Relaxed structures: I41/a SrMoO4(001) on P31c Si3N4(10-10)

3 cells of SrMoO4(001) on 2 of Si3N4(10-10), with [100] along [0001]; the film is strained by +4.1% and −4.2% in the plane and +0.5% along its normal. The learned potential PET-MAD placed the film on the substrate, for up to three pairs of terminations. DFT then relaxed up to 6 Å on each side of the interface, with the rest of the substrate held and the rest of the film rigid, and the same atoms of each slab alone.

The interface (21 Mo, 96 N, 84 O, 72 Si and 21 Sr atoms), relaxed in r2SCAN+rVV10:
294
Lattice="5.6136 0 0 0 15.4883 0 0 0 53.76" pbc="T T F"
Si 5.57 0.753 6.628
Si 5.57 8.497 6.628
N 1.598 1.053 6.77
N 1.598 8.797 6.77
N 2.188 3.832 6.904
N 2.188 11.576 6.904
N 4.275 1.631 7.1
N 0.08 6.882 7.119
N 4.275 9.376 7.1
N 0.08 14.626 7.119
Si 2.639 2.337 7.252
Si 2.639 10.081 7.252
N 2.951 6.314 7.476
N 2.951 14.058 7.476
Si 1.681 7.311 7.73
Si 1.681 15.055 7.73
Si 2.659 4.718 8.219
Si 4.455 6.425 8.239
Si 2.659 12.462 8.219
Si 4.455 14.169 8.239
Si 4.406 1.581 8.918
N 4.346 4.861 8.915
Si 4.406 9.325 8.918
N 4.346 12.605 8.915
N 2.893 2.305 9.069
N 2.893 10.049 9.069
N 0.167 2.429 9.407
N 1.585 7.73 9.399
N 4.462 7.704 9.413
N 0.167 10.174 9.407
N 4.462 15.448 9.413
N 1.585 15.474 9.399
N 1.467 4.974 9.533
N 1.467 12.718 9.533
Si 5.582 4.106 9.844
Si 5.582 11.85 9.844
Si 1.6 1.611 9.931
Si 1.6 9.356 9.931
Si 1.617 6.413 10.483
Si 1.617 14.157 10.483
Si 4.442 7.4 11.086
Si 4.442 15.145 11.086
N 0.223 6.506 11.504
N 3.018 6.502 11.482
N 0.223 14.25 11.504
N 3.018 14.246 11.482
N 5.298 3.872 11.577
N 5.298 11.616 11.577
N 1.53 1.687 11.652
N 1.53 9.431 11.652
N 4.337 1.158 11.957
N 4.337 8.902 11.957
Si 5.612 2.301 12.228
Si 5.612 10.045 12.228
Si 5.612 5.221 12.612
Si 5.612 12.966 12.612
Si 2.806 1.349 12.777
Si 2.806 9.093 12.777
Si 2.806 6.173 13.161
Si 2.806 13.917 13.161
N 1.53 5.03 13.432
N 1.53 12.774 13.432
N 4.337 5.559 13.737
N 4.337 13.303 13.737
N 2.491 0 13.812
N 2.491 7.744 13.812
N 3.025 2.628 13.935
N 0.218 2.664 13.914
N 0.218 10.409 13.914
N 3.025 10.372 13.935
Si 1.64 3.558 14.348
Si 1.64 11.303 14.348
Si 4.447 2.557 14.926
Si 4.447 10.301 14.926
Si 2.806 0.222 15.498
Si 4.447 5.501 15.47
Si 2.806 7.966 15.498
Si 4.447 13.245 15.47
N 4.337 1.028 15.743
N 4.337 8.772 15.743
N 1.644 3.872 16.048
N 4.45 3.872 16.048
N 3.025 6.324 16.027
N 1.644 11.616 16.048
N 4.45 11.616 16.048
N 3.025 14.068 16.027
N 0.218 6.324 16.069
N 0.218 14.068 16.069
N 1.53 1.028 16.353
N 1.53 8.772 16.353
Si 5.612 0.222 16.597
Si 1.64 5.501 16.626
Si 5.612 7.966 16.597
Si 1.64 13.245 16.626
Si 1.64 2.557 17.169
Si 1.64 10.301 17.169
Si 4.447 3.558 17.747
Si 4.447 11.303 17.747
N 0.218 2.628 18.161
N 3.025 2.664 18.181
N 0.218 10.372 18.161
N 3.025 10.409 18.181
N 5.298 0 18.283
N 5.298 7.744 18.283
N 1.53 5.559 18.359
N 1.53 13.303 18.359
N 4.337 5.03 18.664
N 4.337 12.774 18.664
Si 5.612 6.173 18.934
Si 5.612 13.917 18.934
Si 5.612 1.349 19.318
Si 5.612 9.093 19.318
Si 2.806 5.221 19.484
Si 2.806 12.966 19.484
Si 2.806 2.301 19.868
Si 2.806 10.045 19.868
N 1.53 1.158 20.138
N 1.53 8.902 20.138
N 4.338 1.7 20.437
N 4.355 9.455 20.438
N 2.502 3.876 20.545
N 2.522 11.631 20.549
N 0.226 6.502 20.613
N 3.041 6.492 20.617
N 0.21 14.262 20.625
N 3.036 14.252 20.625
Si 1.647 7.394 21.042
Si 1.641 15.166 21.017
Si 4.451 6.394 21.625
Si 4.435 14.204 21.654
Si 4.458 1.688 22.167
Si 4.42 9.362 22.16
Si 2.807 4.113 22.252
Si 2.788 11.855 22.267
N 4.34 4.912 22.524
N 4.265 12.764 22.637
N 1.661 0.02 22.681
N 4.465 0.073 22.74
N 1.648 7.678 22.723
N 4.398 7.723 22.687
N 2.992 10.182 22.679
N 0.222 2.516 22.761
N 3.028 2.465 22.766
N 0.107 10.081 23.004
Si 1.609 1.639 23.242
N 1.578 4.884 23.198
Si 1.636 9.313 23.204
N 1.532 12.617 23.178
Si 5.609 4.137 23.482
Si 1.678 14.202 23.811
Si 5.494 12.489 23.909
Si 1.575 6.44 23.984
Si 4.476 7.373 24.366
Si 4.508 15.125 24.411
N 0.179 14.095 24.631
N 0.135 6.445 24.823
Si 5.502 10.036 24.784
N 1.504 9.393 24.946
N 2.942 14.555 24.907
N 1.454 1.51 25.022
N 5.23 3.738 25.093
N 2.901 6.892 25.079
N 4.353 8.887 25.253
N 5.133 11.562 25.29
N 4.356 0.977 25.615
Si 5.586 2.231 25.62
Si 2.658 0.542 25.718
Si 2.745 8.556 25.692
Sr 4.586 5.426 26.74
O 2.222 0.107 27.285
O 0.262 2.388 27.336
O 2.809 3.705 27.277
O 2.644 8.885 27.321
O 5.389 13.721 27.461
O 0.253 7.408 27.607
Sr 4.35 11.295 27.751
Mo 1.302 14.145 28.13
Mo 1.564 3.248 28.372
Sr 4.332 0.828 28.496
Mo 1.296 8.393 28.542
O 2.244 12.716 28.5
O 0.611 9.982 29.012
O 0.855 4.669 29.084
O 2.361 2.119 29.476
O 2.313 7.503 29.643
O 0.766 14.998 29.552
O 5.248 7.583 30.22
O 5.056 12.513 30.235
O 5.202 2.237 30.279
O 3.591 4.645 30.333
O 3.526 9.966 30.273
O 3.526 14.945 30.306
Mo 4.297 8.681 31.233
Sr 1.466 11.153 31.182
Mo 4.354 3.433 31.32
Sr 1.517 5.986 31.295
Mo 4.328 13.713 31.303
Sr 1.54 0.858 31.433
O 5.585 9.418 32.229
O 2.987 12.963 32.194
O 3.086 2.66 32.307
O 0.041 4.181 32.273
O 3.097 7.847 32.255
O 5.594 14.472 32.296
O 3.027 0.109 33.267
O 0.024 1.577 33.268
O 3.027 5.272 33.267
O 0.024 6.739 33.268
O 3.027 10.435 33.267
O 0.024 11.902 33.268
Mo 4.332 0.844 34.229
Mo 4.332 6.007 34.229
Mo 4.332 11.169 34.229
Sr 1.524 3.425 34.261
Sr 1.524 8.588 34.261
Sr 1.524 13.751 34.261
O 3.559 2.078 35.236
O 5.105 4.775 35.24
O 3.559 7.241 35.236
O 5.105 9.938 35.24
O 3.559 12.403 35.236
O 5.105 15.101 35.24
O 0.751 2.076 36.268
O 2.3 4.775 36.268
O 0.751 7.239 36.268
O 2.3 9.938 36.268
O 0.751 12.402 36.268
O 2.3 15.1 36.268
Sr 4.332 3.425 37.246
Sr 4.332 8.587 37.246
Sr 4.332 13.75 37.246
Mo 1.524 0.843 37.276
Mo 1.524 6.006 37.276
Mo 1.524 11.169 37.276
O 0.219 0.109 38.239
O 2.828 1.579 38.239
O 0.219 5.272 38.239
O 2.828 6.742 38.239
O 0.219 10.435 38.239
O 2.828 11.905 38.239
O 0.221 2.69 39.244
O 2.831 4.158 39.245
O 0.221 7.853 39.244
O 2.831 9.321 39.245
O 0.221 13.016 39.244
O 2.831 14.484 39.245
Sr 4.331 0.844 40.238
Mo 1.525 3.425 40.206
Sr 4.331 6.007 40.238
Mo 1.525 8.588 40.206
Sr 4.331 11.169 40.238
Mo 1.525 13.751 40.206
O 2.298 2.194 41.217
O 0.752 4.659 41.213
O 2.298 7.357 41.217
O 0.752 9.822 41.213
O 2.298 12.52 41.217
O 0.752 14.985 41.213
O 5.103 2.199 42.263
O 3.558 4.65 42.261
O 5.103 7.362 42.263
O 3.558 9.813 42.261
O 5.103 12.525 42.263
O 3.558 14.976 42.261
Sr 1.523 0.844 43.218
Sr 1.523 6.007 43.218
Sr 1.523 11.169 43.218
Mo 4.329 3.425 43.276
Mo 4.329 8.588 43.276
Mo 4.329 13.75 43.276
O 3.035 2.623 44.205
O 0.01 4.229 44.203
O 3.035 7.785 44.205
O 0.01 9.391 44.203
O 3.035 12.948 44.205
O 0.01 14.554 44.203
O 0.025 1.695 45.209
O 3.026 5.155 45.199
O 0.025 6.858 45.209
O 3.026 10.318 45.199
O 0.025 12.02 45.209
O 3.026 15.481 45.199
Mo 4.329 0.843 46.109
Mo 4.329 6.006 46.109
Mo 4.329 11.168 46.109
Sr 1.523 3.427 46.153
Sr 1.523 8.59 46.153
Sr 1.523 13.753 46.153
O 3.467 1.996 47.106
O 5.189 4.851 47.107
O 3.467 7.159 47.106
O 5.189 10.014 47.107
O 3.467 12.322 47.106
O 5.189 15.177 47.107

The strained slab of I41/a SrMoO4(001) alone (21 Mo, 84 O and 21 Sr atoms), relaxed in r2SCAN+rVV10:
126
Lattice="5.6136 0 0 0 15.4883 0 0 0 33.6" pbc="T T F"
O 0.36 2.606 6.929
O 2.762 4.234 6.928
O 0.36 7.769 6.929
O 2.762 9.397 6.928
O 0.36 12.931 6.929
O 2.762 14.56 6.928
Sr 4.37 0.837 7.91
Mo 1.562 3.419 7.913
Sr 4.37 6 7.91
Mo 1.562 8.582 7.913
Sr 4.37 11.163 7.91
Mo 1.562 13.745 7.913
O 2.419 2.154 8.853
O 0.708 4.684 8.855
O 2.419 7.317 8.853
O 0.708 9.846 8.855
O 2.419 12.479 8.853
O 0.708 15.009 8.855
O 5.159 2.175 9.887
O 3.583 4.663 9.887
O 5.159 7.338 9.887
O 3.583 9.826 9.887
O 5.159 12.501 9.887
O 3.583 14.989 9.887
Sr 1.565 0.838 10.847
Sr 1.565 6.001 10.847
Sr 1.565 11.164 10.847
Mo 4.371 3.419 10.877
Mo 4.371 8.582 10.877
Mo 4.371 13.745 10.877
O 3.085 2.669 11.842
O 0.045 4.169 11.843
O 3.085 7.832 11.842
O 0.045 9.332 11.843
O 3.085 12.995 11.842
O 0.045 14.494 11.843
O 3.067 0.104 12.848
O 0.064 1.571 12.848
O 3.067 5.267 12.848
O 0.064 6.734 12.848
O 3.067 10.429 12.848
O 0.064 11.897 12.848
Mo 4.372 0.839 13.81
Sr 1.564 3.42 13.841
Mo 4.372 6.001 13.81
Sr 1.564 8.583 13.841
Mo 4.372 11.164 13.81
Sr 1.564 13.746 13.841
O 3.599 2.073 14.817
O 5.144 4.77 14.82
O 3.599 7.235 14.817
O 5.144 9.933 14.82
O 3.599 12.398 14.817
O 5.144 15.096 14.82
O 0.791 2.071 15.848
O 2.339 4.77 15.848
O 0.791 7.234 15.848
O 2.339 9.932 15.848
O 0.791 12.396 15.848
O 2.339 15.095 15.848
Sr 4.372 3.419 16.826
Sr 4.372 8.582 16.826
Sr 4.372 13.745 16.826
Mo 1.564 0.838 16.857
Mo 1.564 6.001 16.857
Mo 1.564 11.163 16.857
O 0.259 0.104 17.819
O 2.868 1.574 17.82
O 0.259 5.267 17.819
O 2.868 6.737 17.82
O 0.259 10.429 17.819
O 2.868 11.899 17.82
O 0.26 2.685 18.825
O 2.871 4.153 18.825
O 0.26 7.848 18.825
O 2.871 9.316 18.825
O 0.26 13.011 18.825
O 2.871 14.478 18.825
Sr 4.371 0.839 19.818
Mo 1.565 3.42 19.787
Sr 4.371 6.001 19.818
Mo 1.565 8.583 19.787
Sr 4.371 11.164 19.818
Mo 1.565 13.746 19.787
O 2.338 2.189 20.797
O 0.792 4.654 20.794
O 2.338 7.351 20.797
O 0.792 9.817 20.794
O 2.338 12.514 20.797
O 0.792 14.979 20.794
O 5.143 2.194 21.844
O 3.598 4.645 21.841
O 5.143 7.356 21.844
O 3.598 9.808 21.841
O 5.143 12.519 21.844
O 3.598 14.97 21.841
Sr 1.563 0.839 22.799
Sr 1.563 6.001 22.799
Sr 1.563 11.164 22.799
Mo 4.369 3.419 22.856
Mo 4.369 8.582 22.856
Mo 4.369 13.745 22.856
O 3.074 2.617 23.786
O 0.05 4.223 23.784
O 3.074 7.78 23.786
O 0.05 9.386 23.784
O 3.074 12.943 23.786
O 0.05 14.549 23.784
O 0.065 1.69 24.789
O 3.066 5.15 24.779
O 0.065 6.852 24.789
O 3.066 10.313 24.779
O 0.065 12.015 24.789
O 3.066 15.475 24.779
Mo 4.369 0.838 25.689
Sr 1.563 3.422 25.733
Mo 4.369 6 25.689
Sr 1.563 8.585 25.733
Mo 4.369 11.163 25.689
Sr 1.563 13.747 25.733
O 3.506 1.991 26.686
O 5.228 4.846 26.687
O 3.506 7.154 26.686
O 5.228 10.008 26.687
O 3.506 12.316 26.686
O 5.228 15.171 26.687

The interface (21 Mo, 96 N, 84 O, 72 Si and 21 Sr atoms), relaxed in r2SCAN+rVV10:
294
Lattice="5.6136 0 0 0 15.4883 0 0 0 56" pbc="T T F"
N 0.843 6.242 7.378
N 0.843 13.987 7.378
N 1.518 1.291 7.561
N 1.518 9.035 7.561
N 2.784 3.973 7.959
N 2.784 11.717 7.959
Si 0.678 0.008 8.069
Si 0.678 7.752 8.069
Si 1.839 5.329 8.261
Si 1.839 13.073 8.261
Si 1.753 2.566 8.571
Si 1.753 10.31 8.571
Si 4.159 3.574 9.229
Si 4.159 11.318 9.229
N 0.137 2.799 9.466
N 0.137 10.543 9.466
N 5.445 0 9.612
N 5.445 7.744 9.612
N 3.015 2.407 9.768
N 3.015 10.151 9.768
N 1.544 5.553 9.935
N 1.544 13.297 9.935
N 4.273 5.07 10.133
N 4.273 12.814 10.133
Si 5.596 6.179 10.389
Si 5.596 13.924 10.389
Si 5.58 1.431 10.657
Si 5.58 9.175 10.657
Si 2.796 5.232 11.052
Si 2.796 12.976 11.052
Si 2.785 2.238 11.418
Si 2.785 9.982 11.418
N 1.443 1.181 11.63
N 1.443 8.926 11.63
N 4.348 1.651 11.918
N 4.348 9.395 11.918
N 2.494 3.848 12.022
N 2.494 11.592 12.022
N 0.181 6.541 12.076
N 0.181 14.285 12.076
N 2.994 6.516 12.171
N 2.994 14.26 12.171
Si 1.587 7.454 12.533
Si 1.587 15.198 12.533
Si 4.447 6.429 13.118
Si 4.447 14.173 13.118
Si 4.447 1.629 13.661
Si 2.806 4.094 13.69
Si 4.447 9.373 13.661
Si 2.806 11.838 13.69
N 4.337 4.9 13.934
N 4.337 12.644 13.934
N 1.644 0 14.24
N 4.45 0 14.24
N 3.025 2.452 14.219
N 1.644 7.744 14.24
N 4.45 7.744 14.24
N 3.025 10.196 14.219
N 0.218 2.452 14.261
N 0.218 10.196 14.261
N 1.53 4.9 14.545
N 1.53 12.644 14.545
Si 1.64 1.629 14.818
Si 5.612 4.094 14.789
Si 1.64 9.373 14.818
Si 5.612 11.838 14.789
Si 1.64 6.429 15.361
Si 1.64 14.173 15.361
Si 4.447 7.431 15.939
Si 4.447 15.175 15.939
N 0.218 6.5 16.352
N 3.025 6.536 16.373
N 0.218 14.244 16.352
N 3.025 14.281 16.373
N 5.298 3.872 16.475
N 5.298 11.616 16.475
N 1.53 1.687 16.55
N 1.53 9.431 16.55
N 4.337 1.158 16.856
N 4.337 8.902 16.856
Si 5.612 2.301 17.126
Si 5.612 10.045 17.126
Si 5.612 5.221 17.51
Si 5.612 12.966 17.51
Si 2.806 1.349 17.676
Si 2.806 9.093 17.676
Si 2.806 6.173 18.06
Si 2.806 13.917 18.06
N 1.53 5.03 18.33
N 1.53 12.774 18.33
N 4.337 5.559 18.635
N 4.337 13.303 18.635
N 2.491 0 18.711
N 2.491 7.744 18.711
N 3.025 2.628 18.833
N 0.218 2.664 18.812
N 0.218 10.409 18.812
N 3.025 10.372 18.833
Si 1.64 3.558 19.247
Si 1.64 11.303 19.247
Si 4.447 2.557 19.825
Si 4.447 10.301 19.825
Si 2.806 0.222 20.397
Si 4.447 5.501 20.368
Si 2.806 7.966 20.397
Si 4.447 13.245 20.368
N 4.337 1.028 20.641
N 4.337 8.772 20.641
N 1.644 3.872 20.946
N 4.45 3.872 20.946
N 3.025 6.324 20.925
N 1.644 11.616 20.946
N 4.45 11.616 20.946
N 3.025 14.068 20.925
N 0.218 6.324 20.967
N 0.218 14.068 20.967
N 1.53 1.028 21.251
N 1.53 8.772 21.251
Si 5.612 0.222 21.496
Si 1.64 5.501 21.524
Si 5.612 7.966 21.496
Si 1.64 13.245 21.524
Si 1.618 2.561 22.056
Si 1.629 10.308 22.061
Si 4.405 3.57 22.645
Si 4.42 11.327 22.658
N 0.197 2.646 23.046
N 0.19 10.368 23.028
N 2.995 2.672 23.067
N 2.986 10.421 23.109
N 5.287 7.723 23.18
N 5.338 15.477 23.169
N 1.506 5.546 23.271
N 1.547 13.252 23.271
N 4.227 5.059 23.533
N 4.351 12.776 23.593
Si 5.553 6.112 23.782
Si 0.038 13.914 23.86
Si 0.05 1.334 24.182
Si 5.566 9.105 24.157
Si 2.818 12.964 24.449
Si 2.746 5.295 24.483
Si 2.81 2.341 24.739
Si 2.743 10.068 24.801
N 1.548 1.217 25.066
N 1.419 8.932 25.102
N 4.363 1.711 25.244
N 4.302 9.433 25.286
N 2.603 3.889 25.498
N 0.107 6.257 25.467
N 2.581 11.602 25.545
N 3.062 14.286 25.516
N 0.278 14.356 25.507
N 2.863 6.646 25.72
Si 1.278 7.43 25.98
Si 1.697 15.209 26.01
Si 4.502 14.13 26.529
Si 4.428 6.445 26.637
Si 4.38 1.419 26.894
Si 4.573 9.257 26.949
Si 2.965 3.964 27.191
Si 3.271 11.755 27.177
N 5.452 7.833 27.275
N 4.614 12.697 27.348
O 1.751 0.076 27.601
N 4.506 15.452 27.609
N 3.995 5.232 27.741
N 3.595 2.516 27.804
N 3.556 10.152 27.856
O 1.629 4.346 28.084
O 2.136 12.192 28.301
O 0.832 9.882 29.033
O 3 7.342 29.078
Mo 2.911 0.65 29.23
Mo 2.443 5.693 29.293
Sr 0.215 13.803 29.441
Mo 2.186 10.767 29.625
Sr 5.359 3.427 29.723
O 0.792 6.008 29.818
O 4.463 1.016 29.902
O 1.832 1.83 30.003
Sr 5.114 8.164 29.962
O 2.613 14.601 30.063
O 3.222 4.784 30.595
O 3.207 9.701 30.637
O 1.591 11.94 30.808
O 4.571 12.25 31.626
O 0.385 15.028 31.786
O 0.374 9.609 31.864
O 4.693 2.178 32.021
O 0.416 4.553 31.957
O 4.46 7.003 31.976
Sr 2.51 13.604 32.597
Sr 2.524 3.277 32.724
Mo 5.306 11.037 32.684
Sr 2.526 8.549 32.821
Mo 5.33 0.77 32.861
Mo 5.306 5.803 32.956
O 0.992 11.781 33.646
O 3.981 10.385 33.69
O 3.949 15.485 33.692
O 1.093 1.442 33.784
O 1.054 6.645 33.754
O 4.001 5.053 33.902
O 4.005 2.573 34.759
O 1.002 4.04 34.76
O 4.005 7.736 34.759
O 1.002 9.203 34.76
O 4.005 12.898 34.759
O 1.002 14.366 34.76
Mo 5.31 3.308 35.721
Mo 5.31 8.47 35.721
Mo 5.31 13.633 35.721
Sr 2.502 0.726 35.753
Sr 2.502 5.889 35.753
Sr 2.502 11.052 35.753
O 0.469 2.076 36.732
O 4.537 4.542 36.729
O 0.469 7.239 36.732
O 4.537 9.704 36.729
O 0.469 12.402 36.732
O 4.537 14.867 36.729
O 3.278 2.076 37.76
O 1.729 4.54 37.76
O 3.278 7.238 37.76
O 1.729 9.703 37.76
O 3.278 12.401 37.76
O 1.729 14.865 37.76
Sr 5.31 0.725 38.738
Sr 5.31 5.888 38.738
Sr 5.31 11.051 38.738
Mo 2.502 3.307 38.769
Mo 2.502 8.47 38.769
Mo 2.502 13.632 38.769
O 1.197 2.573 39.731
O 3.806 4.043 39.731
O 1.197 7.736 39.731
O 3.806 9.206 39.731
O 1.197 12.898 39.731
O 3.806 14.368 39.731
O 3.809 1.459 40.737
O 1.199 5.154 40.736
O 3.809 6.622 40.737
O 1.199 10.317 40.736
O 3.809 11.784 40.737
O 1.199 15.48 40.736
Mo 2.503 0.726 41.698
Sr 5.309 3.308 41.73
Mo 2.503 5.889 41.698
Sr 5.309 8.47 41.73
Mo 2.503 11.052 41.698
Sr 5.309 13.633 41.73
O 1.73 1.96 42.706
O 3.276 4.658 42.709
O 1.73 7.123 42.706
O 3.276 9.821 42.709
O 1.73 12.286 42.706
O 3.276 14.983 42.709
O 4.536 1.951 43.753
O 0.467 4.663 43.755
O 4.536 7.114 43.753
O 0.467 9.825 43.755
O 4.536 12.277 43.753
O 0.467 14.988 43.755
Sr 2.501 3.308 44.711
Sr 2.501 8.47 44.711
Sr 2.501 13.633 44.711
Mo 5.307 0.726 44.768
Mo 5.307 5.888 44.768
Mo 5.307 11.051 44.768
O 0.988 1.529 45.696
O 4.013 5.086 45.697
O 0.988 6.692 45.696
O 4.013 10.249 45.697
O 0.988 11.855 45.696
O 4.013 15.412 45.697
O 4.004 2.456 46.691
O 1.003 4.159 46.701
O 4.004 7.619 46.691
O 1.003 9.321 46.701
O 4.004 12.782 46.691
O 1.003 14.484 46.701
Sr 2.501 0.728 47.645
Mo 5.307 3.307 47.601
Sr 2.501 5.891 47.645
Mo 5.307 8.469 47.601
Sr 2.501 11.054 47.645
Mo 5.307 13.632 47.601
O 0.553 2.152 48.599
O 4.444 4.46 48.598
O 0.553 7.315 48.599
O 4.444 9.623 48.598
O 0.553 12.478 48.599
O 4.444 14.785 48.598
